Relaxed structures from a DFT study of Y in place of Hf at the 180° domain wall on (100) in polar orthorhombic (Pca21) Hf0.5Zr0.5O2

They can include metastable forms and reference structures, such as a clean host or a free molecule. Learned potentials proposed many of the starting structures, and made any amorphous part.

The defect with the wall at one place (Hf31O128YZr32, charge -1), relaxed in r2SCAN+rVV10:
192
Lattice="5.0629 5.039 0 -5.0629 5.039 0 -0.0854 -0.0874 41.9046" pbc="T T T"
Hf -4.967 4.947 0.158
Hf 0.097 4.947 0.158
O -2.829 5.792 0.601
O 2.234 5.793 0.601
O -1.245 3.434 1.269
O -1.245 8.472 1.269
O 1.272 3.607 1.375
O 1.271 8.646 1.376
O -0.481 0.806 1.936
O -0.48 5.844 1.937
Zr -2.431 4.914 2.441
Zr 2.632 4.915 2.44
Hf 0.055 2.58 2.772
Hf 0.055 7.618 2.772
O -3.114 6.665 3.238
O 1.949 6.665 3.238
O -1.183 3.951 3.863
O 3.88 3.951 3.863
O -3.735 3.941 3.998
O 1.328 3.941 3.997
O -0.605 1.578 4.524
O -0.606 6.617 4.524
Zr -2.469 2.566 5.053
Zr -2.469 7.605 5.053
Hf 0.062 4.904 5.393
Hf 0.063 9.943 5.393
O -3.155 5.879 5.883
O 1.908 5.879 5.883
O -1.197 3.536 6.462
O -1.197 8.575 6.462
O 1.319 3.536 6.618
O 1.319 8.575 6.618
O -0.619 0.865 7.141
O -0.619 5.904 7.141
Zr -2.475 4.914 7.678
Zr 2.588 4.914 7.678
Hf 0.053 2.572 8.014
Hf 0.053 7.611 8.014
O -3.166 6.638 8.505
O 1.897 6.638 8.505
O -1.204 3.939 9.076
O 3.859 3.939 9.076
O -3.752 3.943 9.233
O 1.311 3.943 9.233
O -0.624 1.572 9.762
O -0.624 6.611 9.762
Zr -2.485 2.563 10.302
Zr -2.484 7.601 10.302
Hf 0.049 4.904 10.637
Hf 0.049 9.942 10.637
O -3.165 5.871 11.12
O 1.898 5.871 11.12
O -1.21 3.537 11.693
O -1.21 8.576 11.693
O 1.304 3.529 11.841
O 1.304 8.568 11.841
O -0.615 0.854 12.397
O -0.615 5.893 12.398
Zr -2.488 4.907 12.924
Zr 2.575 4.907 12.924
Hf 0.049 2.571 13.259
Hf 0.049 7.61 13.259
O -3.139 6.665 13.715
O 1.924 6.664 13.715
O -1.225 3.916 14.314
O 3.838 3.916 14.314
O -3.773 3.964 14.428
O 1.29 3.963 14.428
O -0.529 1.613 15.067
O -0.528 6.652 15.067
Zr -2.504 2.555 15.538
Zr 2.559 2.555 15.538
Hf 0.073 4.885 15.862
Hf 0.073 9.924 15.862
O -2.883 5.736 16.225
O 2.18 5.736 16.225
O 1.195 3.331 16.993
O -1.321 3.664 16.978
O 1.194 8.369 16.991
O -1.321 8.703 16.978
O 0.175 0.731 17.708
O 0.175 5.768 17.709
Zr -2.713 4.907 18.15
Zr 2.349 4.907 18.151
Hf -0.16 2.57 18.472
Hf -0.16 7.609 18.472
O 2.934 6.708 18.849
O -2.128 6.707 18.85
O -3.956 3.984 19.544
O 1.107 3.985 19.548
O -1.41 3.931 19.659
O 3.653 3.931 19.656
O 0.476 1.617 20.21
O 0.475 6.655 20.212
Zr 2.363 2.585 20.755
Zr 2.363 7.624 20.754
Hf -0.161 4.919 21.088
Hf 4.902 4.92 21.085
O -2.023 5.881 21.52
O 3.038 5.879 21.518
O 1.097 3.543 22.141
O 1.096 8.584 22.128
O -1.418 3.556 22.287
O -1.419 8.591 22.28
O 0.511 0.883 22.8
O 0.514 5.915 22.805
Zr -2.696 4.923 23.375
Zr 2.373 4.924 23.375
Hf -0.158 2.583 23.716
Hf -0.16 7.617 23.71
O -2.004 6.646 24.168
O 3.06 6.652 24.156
O -3.973 3.955 24.719
O 1.099 3.962 24.757
O -1.425 3.951 24.916
O 3.645 3.959 24.89
O 0.533 1.579 25.42
O 0.51 6.624 25.434
Zr -2.698 2.594 25.997
Zr 2.39 2.583 26.004
Hf 4.886 4.938 26.326
Hf -0.148 4.9 26.354
O 3.074 5.943 26.802
O -1.956 5.933 26.853
O 1.128 8.657 27.313
O 1.084 3.463 27.381
O 3.592 3.618 27.477
O -1.418 3.558 27.559
O 0.589 5.801 28.032
O 0.465 0.85 28.098
Zr -2.723 4.909 28.639
Zr 2.366 4.916 28.619
Y -0.18 7.596 28.938
Hf -0.171 2.573 28.969
O -2.171 6.628 29.5
O 3.024 6.663 29.45
O 1.083 3.933 30.02
O -3.936 4.024 30.113
O -1.412 3.958 30.193
O 3.589 3.986 30.247
O 0.426 1.618 30.768
O 0.577 6.574 30.802
Zr -2.694 2.573 31.253
Zr 2.341 2.571 31.251
Hf -0.16 4.909 31.594
Hf 4.895 4.904 31.594
O -1.996 5.894 32.119
O 3.061 5.905 32.145
O 1.092 3.554 32.676
O 1.095 8.574 32.697
O -1.424 3.538 32.844
O -1.424 8.578 32.848
O 0.531 0.874 33.373
O 0.502 5.891 33.407
Zr -2.686 4.921 33.875
Zr 2.373 4.927 33.878
Hf -0.157 2.578 34.215
Hf -0.156 7.618 34.217
O -2 6.642 34.748
O 3.071 6.642 34.753
O -3.957 3.942 35.308
O 1.104 3.933 35.304
O -1.411 3.957 35.459
O 3.65 3.957 35.461
O 0.52 1.581 36.005
O 0.524 6.624 36.012
Zr -2.68 2.571 36.501
Zr 2.382 2.569 36.498
Hf -0.143 4.907 36.84
Hf 4.919 4.906 36.842
O -1.993 5.878 37.362
O 3.069 5.879 37.364
O 1.114 3.552 37.929
O 1.115 8.591 37.933
O -1.407 3.521 38.055
O -1.407 8.559 38.056
O 0.496 0.843 38.652
O 0.493 5.88 38.655
Zr -2.651 4.911 39.117
Zr 2.411 4.911 39.117
Hf -0.165 2.58 39.456
Hf -0.166 7.618 39.456
O -2.12 6.711 39.941
O 2.943 6.711 39.942
O -3.871 3.862 40.554
O 1.192 3.862 40.553
O -1.328 4.07 40.653
O 3.734 4.07 40.653
O 0.182 1.669 41.289
O 0.18 6.711 41.292
Zr -2.661 2.533 41.735
Zr 2.403 2.532 41.736

The defect with the wall at one place (Hf31O128YZr32, charge -1), relaxed in r2SCAN+rVV10:
192
Lattice="5.0629 5.039 0 -5.0629 5.039 0 -0.0854 -0.0874 41.9046" pbc="T T T"
Hf 0.1 4.933 0.152
Hf 0.101 9.972 0.152
O -2.839 5.781 0.56
O 2.221 5.781 0.56
O -1.234 3.432 1.231
O -1.234 8.471 1.23
O 1.282 3.594 1.339
O 1.282 8.633 1.339
O -0.485 0.805 1.893
O -0.483 5.843 1.895
Zr -2.427 4.907 2.437
Zr 2.635 4.907 2.437
Hf 0.064 2.57 2.766
Hf 0.064 7.608 2.766
O -3.108 6.659 3.194
O 1.955 6.658 3.195
O -1.173 3.947 3.829
O 3.89 3.947 3.824
O -3.726 3.93 3.96
O 1.337 3.93 3.963
O -0.599 1.568 4.479
O -0.599 6.606 4.48
Zr -2.457 2.564 5.051
Zr -2.457 7.603 5.051
Hf 0.076 4.902 5.388
Hf 0.077 9.942 5.385
O -3.141 5.873 5.837
O 1.919 5.875 5.839
O -1.181 3.529 6.43
O -1.181 8.57 6.417
O 1.334 3.539 6.589
O 1.335 8.574 6.582
O -0.605 0.873 7.093
O -0.608 5.905 7.097
Zr -2.459 4.91 7.675
Zr 2.61 4.909 7.676
Hf 0.073 2.566 8.015
Hf 0.075 7.6 8.008
O -3.151 6.633 8.463
O 1.913 6.628 8.474
O 3.89 3.938 9.015
O -1.182 3.945 9.053
O -3.729 3.944 9.19
O 1.342 3.935 9.216
O -0.621 1.561 9.717
O -0.598 6.606 9.73
Zr -2.473 2.57 10.303
Zr -2.448 7.619 10.297
Hf -4.969 4.925 10.624
Hf 0.065 4.886 10.652
O -3.16 5.931 11.104
O 1.871 5.919 11.152
O -1.211 8.646 11.61
O -1.166 3.452 11.678
O -3.673 3.607 11.778
O 1.336 3.547 11.86
O -0.672 5.792 12.329
O -0.549 0.84 12.395
Zr -2.447 4.906 12.918
Zr 2.642 4.9 12.939
Y 0.098 7.586 13.238
Hf 0.089 2.562 13.268
O 2.088 6.618 13.801
O -3.106 6.654 13.75
O -1.164 3.924 14.319
O 3.854 4.016 14.413
O 1.332 3.949 14.494
O -3.669 3.978 14.549
O -0.508 1.609 15.067
O -0.659 6.565 15.101
Zr -2.421 2.563 15.552
Zr -2.45 7.604 15.554
Hf -4.975 4.896 15.895
Hf 0.08 4.901 15.894
O -3.144 5.9 16.448
O 1.914 5.888 16.421
O -1.172 3.547 16.975
O -1.176 8.567 16.997
O 1.344 3.533 17.148
O 1.344 8.573 17.152
O -0.616 0.869 17.67
O -0.585 5.886 17.704
Zr -2.452 4.923 18.18
Zr 2.606 4.917 18.177
Hf 0.074 2.572 18.515
Hf 0.073 7.612 18.517
O -3.157 6.633 19.057
O 1.915 6.634 19.051
O -1.184 3.929 19.604
O 3.877 3.938 19.608
O -3.73 3.947 19.77
O 1.331 3.948 19.768
O -0.608 1.573 20.296
O -0.613 6.616 20.303
Zr -2.464 2.562 20.803
Zr -2.466 7.604 20.806
Hf -5 4.903 21.141
Hf 0.063 4.905 21.14
O -3.159 5.883 21.67
O 1.903 5.881 21.668
O -1.194 3.545 22.226
O -1.194 8.584 22.229
O 1.321 3.531 22.384
O 1.322 8.57 22.385
O -0.616 0.867 22.921
O -0.614 5.904 22.923
Zr -2.475 4.918 23.427
Zr 2.587 4.918 23.428
Hf 0.056 2.577 23.766
Hf 0.056 7.616 23.766
O -3.16 6.645 24.282
O 1.904 6.645 24.282
O -1.203 3.938 24.847
O 3.86 3.938 24.848
O -3.752 3.954 24.993
O 1.311 3.954 24.992
O -0.608 1.588 25.558
O -0.609 6.627 25.559
Zr 2.581 2.57 26.05
Zr -2.482 2.57 26.05
Hf -5.01 4.904 26.388
Hf 0.053 4.904 26.388
O -3.136 5.854 26.875
O 1.927 5.854 26.875
O -1.22 3.564 27.471
O -1.22 8.603 27.471
O 1.295 3.511 27.579
O 1.295 8.55 27.579
O -0.526 0.823 28.227
O -0.525 5.862 28.227
Zr -2.499 4.924 28.664
Zr 2.563 4.924 28.664
Hf 0.072 2.594 28.992
Hf 0.072 7.633 28.991
O -2.877 6.782 29.382
O 2.185 6.782 29.382
O -1.316 3.817 30.135
O 3.746 3.818 30.135
O -3.862 4.15 30.143
O 1.201 4.15 30.143
O 0.181 1.716 30.865
O 0.18 6.755 30.865
Zr -2.713 2.577 31.277
Zr 2.35 2.577 31.277
Hf -0.154 4.912 31.601
Hf 4.909 4.912 31.601
O -2.125 5.816 32.01
O 2.938 5.816 32.01
O 1.114 3.501 32.697
O 1.114 8.54 32.698
O -1.403 3.549 32.81
O -1.404 8.588 32.81
O 0.477 0.824 33.373
O 0.477 5.862 33.373
Zr -2.691 4.901 33.879
Zr 2.372 4.901 33.879
Hf -0.153 2.567 34.215
Hf -0.153 7.606 34.215
O -2.019 6.645 34.677
O 3.044 6.645 34.677
O -3.955 3.936 35.287
O 1.108 3.936 35.287
O -1.408 3.937 35.426
O 3.655 3.937 35.426
O 0.513 1.575 35.972
O 0.513 6.614 35.972
Zr -2.681 2.56 36.497
Zr 2.382 2.56 36.497
Hf -0.143 4.896 36.838
Hf 4.92 4.896 36.838
O -2.003 5.861 37.311
O 3.06 5.861 37.311
O 1.117 3.535 37.898
O 1.117 8.574 37.898
O -1.405 3.513 38.021
O -1.405 8.553 38.021
O 0.488 0.83 38.614
O 0.488 5.869 38.614
Zr -2.651 4.898 39.115
Zr 2.412 4.898 39.116
Hf -0.169 2.567 39.45
Hf -0.17 7.606 39.45
O -2.133 6.706 39.894
O 2.931 6.706 39.895
O -3.865 3.844 40.519
O 1.198 3.846 40.52
O -1.321 4.064 40.614
O 3.741 4.064 40.614
O 0.157 1.656 41.254
O 0.154 6.695 41.254
Zr -2.651 2.519 41.734
Zr 2.412 2.519 41.734

The defect with the wall at one place (Hf31O128YZr32, charge -1), relaxed in r2SCAN+rVV10:
192
Lattice="5.0629 5.039 0 -5.0629 5.039 0 -0.0854 -0.0874 41.9046" pbc="T T T"
Hf -4.962 4.944 0.157
Hf 0.101 4.944 0.157
O -2.83 5.79 0.588
O 2.232 5.789 0.588
O -1.24 3.434 1.257
O -1.24 8.473 1.257
O 1.277 3.603 1.365
O 1.277 8.643 1.365
O -0.481 0.806 1.923
O -0.48 5.845 1.923
Zr -2.429 4.913 2.441
Zr 2.634 4.913 2.441
Hf 0.058 2.577 2.771
Hf 0.058 7.616 2.771
O -3.112 6.663 3.224
O 1.951 6.663 3.224
O -1.18 3.95 3.852
O 3.883 3.95 3.852
O -3.732 3.938 3.986
O 1.331 3.938 3.986
O -0.604 1.575 4.51
O -0.604 6.614 4.51
Zr -2.466 2.565 5.053
Zr -2.466 7.604 5.053
Hf 0.065 4.904 5.392
Hf 0.065 9.943 5.391
O -3.153 5.877 5.869
O 1.91 5.877 5.868
O -1.194 3.534 6.45
O -1.194 8.572 6.45
O 1.321 3.537 6.607
O 1.321 8.575 6.607
O -0.617 0.865 7.127
O -0.617 5.904 7.127
Zr -2.473 4.911 7.679
Zr 2.59 4.912 7.679
Hf 0.055 2.569 8.013
Hf 0.055 7.608 8.013
O -3.164 6.636 8.492
O 1.899 6.636 8.492
O -1.202 3.938 9.065
O 3.861 3.938 9.065
O -3.75 3.939 9.223
O 1.313 3.939 9.223
O -0.623 1.569 9.748
O -0.623 6.608 9.749
Zr -2.483 2.562 10.303
Zr -2.483 7.601 10.303
Hf 0.052 4.903 10.637
Hf 0.051 9.942 10.637
O -3.164 5.87 11.107
O 1.9 5.87 11.107
O -1.209 3.535 11.683
O -1.209 8.574 11.682
O 1.305 3.53 11.833
O 1.305 8.567 11.832
O -0.615 0.854 12.384
O -0.613 5.893 12.384
Zr -2.487 4.905 12.926
Zr 2.576 4.905 12.926
Hf 0.051 2.568 13.259
Hf 0.051 7.607 13.259
O -3.136 6.664 13.703
O 1.925 6.663 13.703
O -1.223 3.915 14.304
O 3.839 3.914 14.303
O -3.773 3.962 14.418
O 1.29 3.96 14.422
O -0.527 1.611 15.052
O -0.527 6.648 15.056
Zr -2.502 2.554 15.539
Zr 2.559 2.554 15.541
Hf 0.078 4.884 15.863
Hf 0.073 9.921 15.862
O -2.884 5.736 16.215
O 2.182 5.733 16.21
O 1.194 3.33 16.99
O -1.32 3.666 16.971
O 1.193 8.368 16.976
O -1.321 8.7 16.967
O 0.17 0.739 17.693
O 0.185 5.768 17.702
Zr -2.715 4.906 18.149
Zr 2.349 4.911 18.151
Hf -0.162 2.572 18.479
Hf -0.16 7.606 18.474
O -2.123 6.7 18.847
O 2.932 6.712 18.834
O -3.967 3.986 19.513
O 3.65 3.943 19.632
O 1.107 3.99 19.552
O -1.419 3.935 19.657
O 0.483 1.613 20.204
O 0.46 6.66 20.221
Zr 2.375 2.589 20.755
Zr 2.352 7.641 20.751
Hf -0.155 4.899 21.108
Hf 4.881 4.934 21.079
O 3.043 5.928 21.523
O -1.99 5.915 21.572
O 1.083 3.462 22.148
O 1.125 8.654 22.08
O 3.587 3.619 22.225
O -1.422 3.558 22.306
O 0.566 5.795 22.794
O 0.446 0.845 22.854
Zr -2.731 4.91 23.389
Zr 2.355 4.917 23.368
Hf -0.175 2.575 23.722
Y -0.184 7.602 23.693
O -2.184 6.635 24.241
O 3.01 6.669 24.192
O 1.078 3.938 24.777
O -3.939 4.031 24.869
O -1.418 3.96 24.943
O 3.583 3.99 24.998
O 0.417 1.623 25.52
O 0.568 6.58 25.556
Zr 2.334 2.574 26.002
Zr 2.363 7.615 26.004
Hf -0.167 4.911 26.346
Hf 4.888 4.907 26.347
O -2.003 5.896 26.868
O 3.054 5.909 26.896
O 1.086 3.555 27.427
O 1.089 8.575 27.449
O -1.43 3.542 27.597
O -1.431 8.583 27.602
O 0.527 0.876 28.121
O 0.496 5.893 28.156
Zr -2.693 4.924 28.627
Zr 2.364 4.93 28.631
Hf -0.162 2.58 28.966
Hf -0.16 7.62 28.968
O -2.002 6.641 29.501
O 3.069 6.64 29.507
O -3.964 3.945 30.058
O 1.097 3.936 30.055
O -1.419 3.953 30.218
O 3.643 3.953 30.221
O 0.521 1.579 30.745
O 0.525 6.622 30.753
Zr -2.685 2.57 31.257
Zr 2.376 2.567 31.254
Hf -0.15 4.911 31.59
Hf 4.912 4.91 31.591
O -1.99 5.887 32.119
O 3.072 5.889 32.121
O 1.105 3.55 32.676
O 1.106 8.588 32.679
O -1.41 3.537 32.837
O -1.411 8.575 32.838
O 0.531 0.872 33.367
O 0.529 5.909 33.369
Zr -2.676 4.921 33.879
Zr 2.386 4.921 33.878
Hf -0.144 2.58 34.215
Hf -0.145 7.619 34.216
O -1.986 6.643 34.736
O 3.077 6.643 34.736
O -3.949 3.94 35.297
O 1.113 3.94 35.296
O -1.402 3.955 35.451
O 3.66 3.955 35.451
O 0.532 1.58 35.994
O 0.532 6.62 35.994
Zr -2.672 2.569 36.5
Zr 2.391 2.569 36.5
Hf -0.136 4.907 36.841
Hf 4.927 4.907 36.841
O -1.987 5.877 37.35
O 3.075 5.877 37.35
O 1.121 3.55 37.919
O 1.121 8.589 37.92
O -1.4 3.521 38.045
O -1.4 8.56 38.045
O 0.5 0.842 38.641
O 0.5 5.881 38.641
Zr -2.646 4.909 39.118
Zr 2.417 4.909 39.118
Hf -0.162 2.578 39.455
Hf -0.162 7.617 39.455
O -2.119 6.712 39.928
O 2.945 6.712 39.928
O -3.865 3.859 40.542
O 1.198 3.859 40.542
O -1.322 4.07 40.641
O 3.741 4.071 40.641
O 0.179 1.668 41.279
O 0.178 6.707 41.279
Zr -2.655 2.529 41.736
Zr 2.408 2.529 41.736

The defect with the wall at one place (Hf31O128YZr32, charge -1), relaxed in r2SCAN+rVV10:
192
Lattice="5.0629 5.039 0 -5.0629 5.039 0 -0.0854 -0.0874 41.9046" pbc="T T T"
Hf -4.962 4.946 0.157
Hf 0.101 4.946 0.157
O -2.829 5.792 0.588
O 2.234 5.792 0.588
O -1.238 3.438 1.257
O -1.238 8.477 1.257
O 1.278 3.607 1.364
O 1.278 8.646 1.364
O -0.479 0.81 1.923
O -0.479 5.849 1.923
Zr -2.428 4.918 2.441
Zr 2.635 4.918 2.44
Hf 0.06 2.582 2.771
Hf 0.059 7.621 2.771
O -3.111 6.669 3.224
O 1.953 6.669 3.224
O -1.178 3.957 3.852
O 3.884 3.957 3.852
O -3.731 3.944 3.986
O 1.332 3.944 3.986
O -0.603 1.583 4.509
O -0.603 6.621 4.509
Zr -2.464 2.573 5.053
Zr -2.464 7.612 5.053
Hf 0.067 4.912 5.391
Hf 0.067 9.951 5.391
O -3.153 5.887 5.868
O 1.91 5.887 5.868
O -1.193 3.543 6.45
O -1.193 8.582 6.45
O 1.324 3.548 6.608
O 1.324 8.586 6.608
O -0.617 0.876 7.124
O -0.617 5.915 7.124
Zr -2.471 4.923 7.679
Zr 2.592 4.923 7.679
Hf 0.056 2.58 8.012
Hf 0.056 7.619 8.012
O -3.165 6.646 8.493
O 1.898 6.646 8.493
O -1.2 3.95 9.064
O 3.862 3.95 9.064
O -3.748 3.95 9.226
O 1.315 3.949 9.227
O -0.627 1.58 9.742
O -0.628 6.619 9.742
Zr -2.481 2.576 10.304
Zr 2.582 2.575 10.304
Hf 0.05 4.918 10.636
Hf 0.05 9.957 10.636
O -3.172 5.89 11.111
O 1.892 5.89 11.111
O -1.207 3.55 11.682
O -1.208 8.589 11.682
O 1.307 3.55 11.843
O 1.307 8.587 11.841
O -0.629 0.881 12.365
O -0.629 5.92 12.365
Zr -2.488 4.925 12.927
Zr 2.575 4.926 12.927
Hf 0.048 2.583 13.261
Hf 0.047 7.623 13.26
O -3.166 6.657 13.725
O 1.894 6.657 13.724
O -1.213 3.953 14.301
O 3.85 3.953 14.301
O -3.763 3.96 14.45
O 1.301 3.956 14.454
O -0.618 1.593 15
O -0.619 6.632 15.002
Zr -2.491 2.583 15.549
Zr 2.574 2.584 15.551
Hf 0.049 4.921 15.884
Hf 0.045 9.958 15.884
O -3.144 5.865 16.323
O 1.926 5.861 16.317
O -1.225 3.571 16.923
O -1.227 8.613 16.922
O 1.289 3.529 17.047
O 1.285 8.562 17.033
O -0.537 0.85 17.673
O -0.522 5.874 17.673
Zr -2.505 4.929 18.157
Zr 2.553 4.939 18.166
Hf 0.084 2.603 18.492
Hf 0.07 7.642 18.494
O -2.868 6.789 18.834
O 2.151 6.79 18.837
O -1.324 3.818 19.59
O 3.743 3.844 19.577
O -3.876 4.167 19.581
O 1.197 4.157 19.622
O 0.189 1.717 20.323
O 0.143 6.761 20.342
Zr 2.366 2.578 20.779
Zr 2.35 7.642 20.77
Hf -0.157 4.898 21.116
Hf 4.888 4.927 21.093
O -2.115 5.834 21.519
O 2.931 5.867 21.475
O 1.137 8.611 22.112
O 1.103 3.424 22.182
O 3.599 3.614 22.219
O -1.407 3.546 22.297
O 0.511 5.739 22.832
O 0.405 0.798 22.884
Zr -2.733 4.884 23.395
Zr 2.345 4.894 23.37
Hf -0.174 2.558 23.725
Y -0.183 7.589 23.698
O -2.203 6.63 24.221
O 2.987 6.663 24.174
O 1.077 3.923 24.792
O -1.419 3.942 24.94
O -3.94 4.017 24.882
O 3.58 3.974 24.997
O 0.406 1.609 25.527
O 0.56 6.569 25.566
Zr 2.331 2.558 26.001
Zr 2.36 7.599 26.004
Hf -0.166 4.894 26.348
Hf 4.886 4.889 26.351
O -2.01 5.877 26.861
O 3.047 5.89 26.893
O 1.087 3.537 27.432
O 1.089 8.557 27.454
O -1.431 3.526 27.597
O -1.432 8.566 27.601
O 0.522 0.859 28.124
O 0.492 5.875 28.159
Zr -2.694 4.91 28.627
Zr 2.364 4.915 28.632
Hf -0.162 2.566 28.967
Hf -0.161 7.605 28.969
O -2.006 6.629 29.499
O 3.066 6.628 29.506
O -3.965 3.933 30.061
O 1.096 3.924 30.057
O -1.419 3.942 30.218
O 3.643 3.94 30.221
O 0.519 1.568 30.747
O 0.524 6.611 30.754
Zr -2.686 2.56 31.257
Zr 2.375 2.556 31.254
Hf -0.151 4.9 31.591
Hf 4.911 4.898 31.592
O -1.99 5.877 32.119
O 3.072 5.879 32.121
O 1.105 3.54 32.677
O 1.105 8.579 32.68
O -1.411 3.528 32.838
O -1.411 8.566 32.838
O 0.531 0.864 33.368
O 0.528 5.901 33.37
Zr -2.676 4.914 33.879
Zr 2.386 4.914 33.879
Hf -0.145 2.572 34.216
Hf -0.145 7.611 34.216
O -1.987 6.636 34.737
O 3.077 6.636 34.737
O -3.95 3.934 35.298
O 1.113 3.934 35.297
O -1.403 3.949 35.451
O 3.66 3.949 35.451
O 0.532 1.575 35.995
O 0.532 6.614 35.995
Zr -2.672 2.565 36.501
Zr 2.391 2.565 36.501
Hf -0.136 4.902 36.842
Hf 4.927 4.902 36.842
O -1.987 5.873 37.35
O 3.076 5.873 37.35
O 1.121 3.547 37.92
O 1.121 8.586 37.92
O -1.4 3.518 38.046
O -1.4 8.557 38.046
O 0.5 0.84 38.641
O 0.499 5.879 38.641
Zr -2.645 4.908 39.118
Zr 2.418 4.908 39.118
Hf -0.161 2.576 39.455
Hf -0.161 7.615 39.455
O -2.119 6.711 39.928
O 2.944 6.711 39.928
O -3.865 3.859 40.543
O 1.198 3.859 40.543
O -1.321 4.071 40.641
O 3.742 4.07 40.641
O 0.177 1.669 41.28
O 0.178 6.708 41.279
Zr -2.654 2.531 41.736
Zr 2.409 2.531 41.736

The defect with the wall at one place (Hf31O128YZr32, charge -1), relaxed in r2SCAN+rVV10:
192
Lattice="5.0629 5.039 0 -5.0629 5.039 0 -0.0854 -0.0874 41.9046" pbc="T T T"
Hf -4.961 4.945 0.158
Hf 0.102 4.944 0.158
O -2.828 5.79 0.589
O 2.235 5.79 0.588
O -1.238 3.435 1.258
O -1.238 8.474 1.258
O 1.278 3.605 1.365
O 1.278 8.644 1.365
O -0.478 0.807 1.923
O -0.478 5.846 1.923
Zr -2.427 4.915 2.441
Zr 2.636 4.915 2.441
Hf 0.06 2.579 2.772
Hf 0.06 7.618 2.772
O -3.111 6.665 3.225
O 1.953 6.666 3.224
O -1.178 3.953 3.853
O 3.884 3.953 3.853
O -3.731 3.94 3.987
O 1.332 3.94 3.987
O -0.603 1.578 4.51
O -0.603 6.617 4.51
Zr -2.465 2.568 5.054
Zr -2.465 7.607 5.054
Hf 0.066 4.907 5.392
Hf 0.066 9.946 5.392
O -3.153 5.882 5.869
O 1.91 5.882 5.869
O -1.193 3.538 6.451
O -1.193 8.576 6.451
O 1.323 3.542 6.61
O 1.323 8.581 6.609
O -0.618 0.87 7.125
O -0.618 5.909 7.125
Zr -2.472 4.917 7.68
Zr 2.591 4.917 7.68
Hf 0.055 2.574 8.013
Hf 0.055 7.613 8.013
O -3.167 6.638 8.494
O 1.896 6.638 8.494
O -1.202 3.943 9.065
O 3.861 3.943 9.065
O -3.749 3.941 9.228
O 1.314 3.941 9.229
O -0.63 1.572 9.741
O -0.63 6.611 9.741
Zr -2.482 2.567 10.305
Zr -2.482 7.606 10.305
Hf 0.048 4.911 10.636
Hf 0.048 9.949 10.636
O -3.176 5.884 11.114
O 1.887 5.884 11.113
O -1.209 3.541 11.683
O -1.209 8.581 11.682
O 1.306 3.543 11.847
O 1.305 8.581 11.846
O -0.637 0.874 12.359
O -0.637 5.913 12.36
Zr -2.49 4.916 12.93
Zr 2.573 4.917 12.929
Hf 0.042 2.573 13.261
Hf 0.042 7.612 13.261
O -3.179 6.642 13.73
O 1.883 6.642 13.729
O -1.216 3.943 14.302
O 3.847 3.943 14.3
O -3.764 3.944 14.461
O 1.298 3.943 14.464
O -0.638 1.573 14.982
O -0.637 6.611 14.985
Zr -2.495 2.568 15.553
Zr 2.567 2.57 15.552
Hf 0.04 4.91 15.888
Hf 0.039 9.95 15.885
O -3.174 5.876 16.344
O 1.888 5.873 16.34
O -1.221 3.542 16.923
O -1.221 8.581 16.917
O 1.292 3.535 17.076
O 1.292 8.574 17.066
O -0.622 0.866 17.617
O -0.624 5.903 17.627
Zr -2.499 4.913 18.171
Zr 2.565 4.91 18.175
Hf 0.042 2.574 18.517
Hf 0.046 7.614 18.506
O -3.143 6.672 18.95
O 1.923 6.674 18.928
O -1.236 3.925 19.545
O 3.835 3.925 19.529
O -3.782 3.985 19.644
O 1.279 3.974 19.671
O -0.542 1.606 20.296
O -0.5 6.682 20.324
Zr -2.529 2.565 20.778
Zr 2.566 2.579 20.786
Hf -4.98 4.894 21.118
Hf 0.041 4.88 21.127
O -2.795 5.756 21.483
O 2.076 5.788 21.487
O 1.197 3.297 22.233
O -1.321 3.575 22.223
O 3.683 3.777 22.166
O 1.227 8.452 22.18
O 0.209 0.732 22.969
O 0.116 5.582 23.013
Zr -2.691 4.881 23.404
Zr 2.279 4.906 23.403
Hf -0.156 2.554 23.727
Y -0.178 7.607 23.712
O 2.899 6.701 24.12
O -2.282 6.681 24.181
O 1.089 3.943 24.833
O -1.406 3.921 24.942
O -3.917 4.054 24.896
O 3.586 3.978 24.991
O 0.376 1.639 25.55
O 0.537 6.603 25.59
Zr 2.331 2.569 26.008
Zr 2.356 7.611 26.008
Hf 4.887 4.9 26.347
Hf -0.167 4.902 26.351
O -2.023 5.875 26.845
O 3.032 5.89 26.879
O 1.089 3.542 27.444
O 1.092 8.564 27.46
O -1.429 3.536 27.599
O -1.429 8.573 27.599
O 0.515 0.862 28.129
O 0.485 5.877 28.165
Zr -2.695 4.916 28.628
Zr 2.364 4.921 28.631
Hf -0.16 2.574 28.969
Hf -0.159 7.613 28.97
O -2.01 6.639 29.494
O 3.063 6.637 29.502
O -3.963 3.941 30.063
O 1.099 3.933 30.061
O -1.418 3.948 30.219
O 3.644 3.947 30.22
O 0.519 1.576 30.749
O 0.521 6.62 30.756
Zr -2.685 2.565 31.257
Zr 2.376 2.562 31.254
Hf -0.149 4.906 31.591
Hf 4.913 4.904 31.592
O -1.991 5.882 32.118
O 3.072 5.883 32.121
O 1.107 3.544 32.678
O 1.107 8.583 32.681
O -1.409 3.533 32.838
O -1.41 8.571 32.838
O 0.531 0.867 33.368
O 0.53 5.904 33.371
Zr -2.675 4.918 33.879
Zr 2.387 4.917 33.879
Hf -0.143 2.576 34.216
Hf -0.143 7.614 34.216
O -1.985 6.639 34.737
O 3.078 6.639 34.737
O -3.948 3.937 35.298
O 1.114 3.936 35.297
O -1.401 3.952 35.452
O 3.662 3.952 35.452
O 0.533 1.577 35.995
O 0.533 6.617 35.995
Zr -2.67 2.567 36.501
Zr 2.392 2.567 36.501
Hf -0.135 4.905 36.842
Hf 4.928 4.904 36.842
O -1.985 5.875 37.351
O 3.077 5.875 37.351
O 1.122 3.548 37.92
O 1.123 8.587 37.92
O -1.399 3.52 38.046
O -1.399 8.559 38.046
O 0.502 0.841 38.641
O 0.501 5.88 38.642
Zr -2.644 4.908 39.118
Zr 2.419 4.908 39.119
Hf -0.161 2.577 39.455
Hf -0.16 7.616 39.455
O -2.116 6.711 39.929
O 2.946 6.711 39.929
O -3.864 3.858 40.543
O 1.199 3.858 40.543
O -1.32 4.07 40.642
O 3.743 4.07 40.642
O 0.181 1.668 41.28
O 0.181 6.707 41.28
Zr -2.654 2.53 41.736
Zr 2.409 2.53 41.736
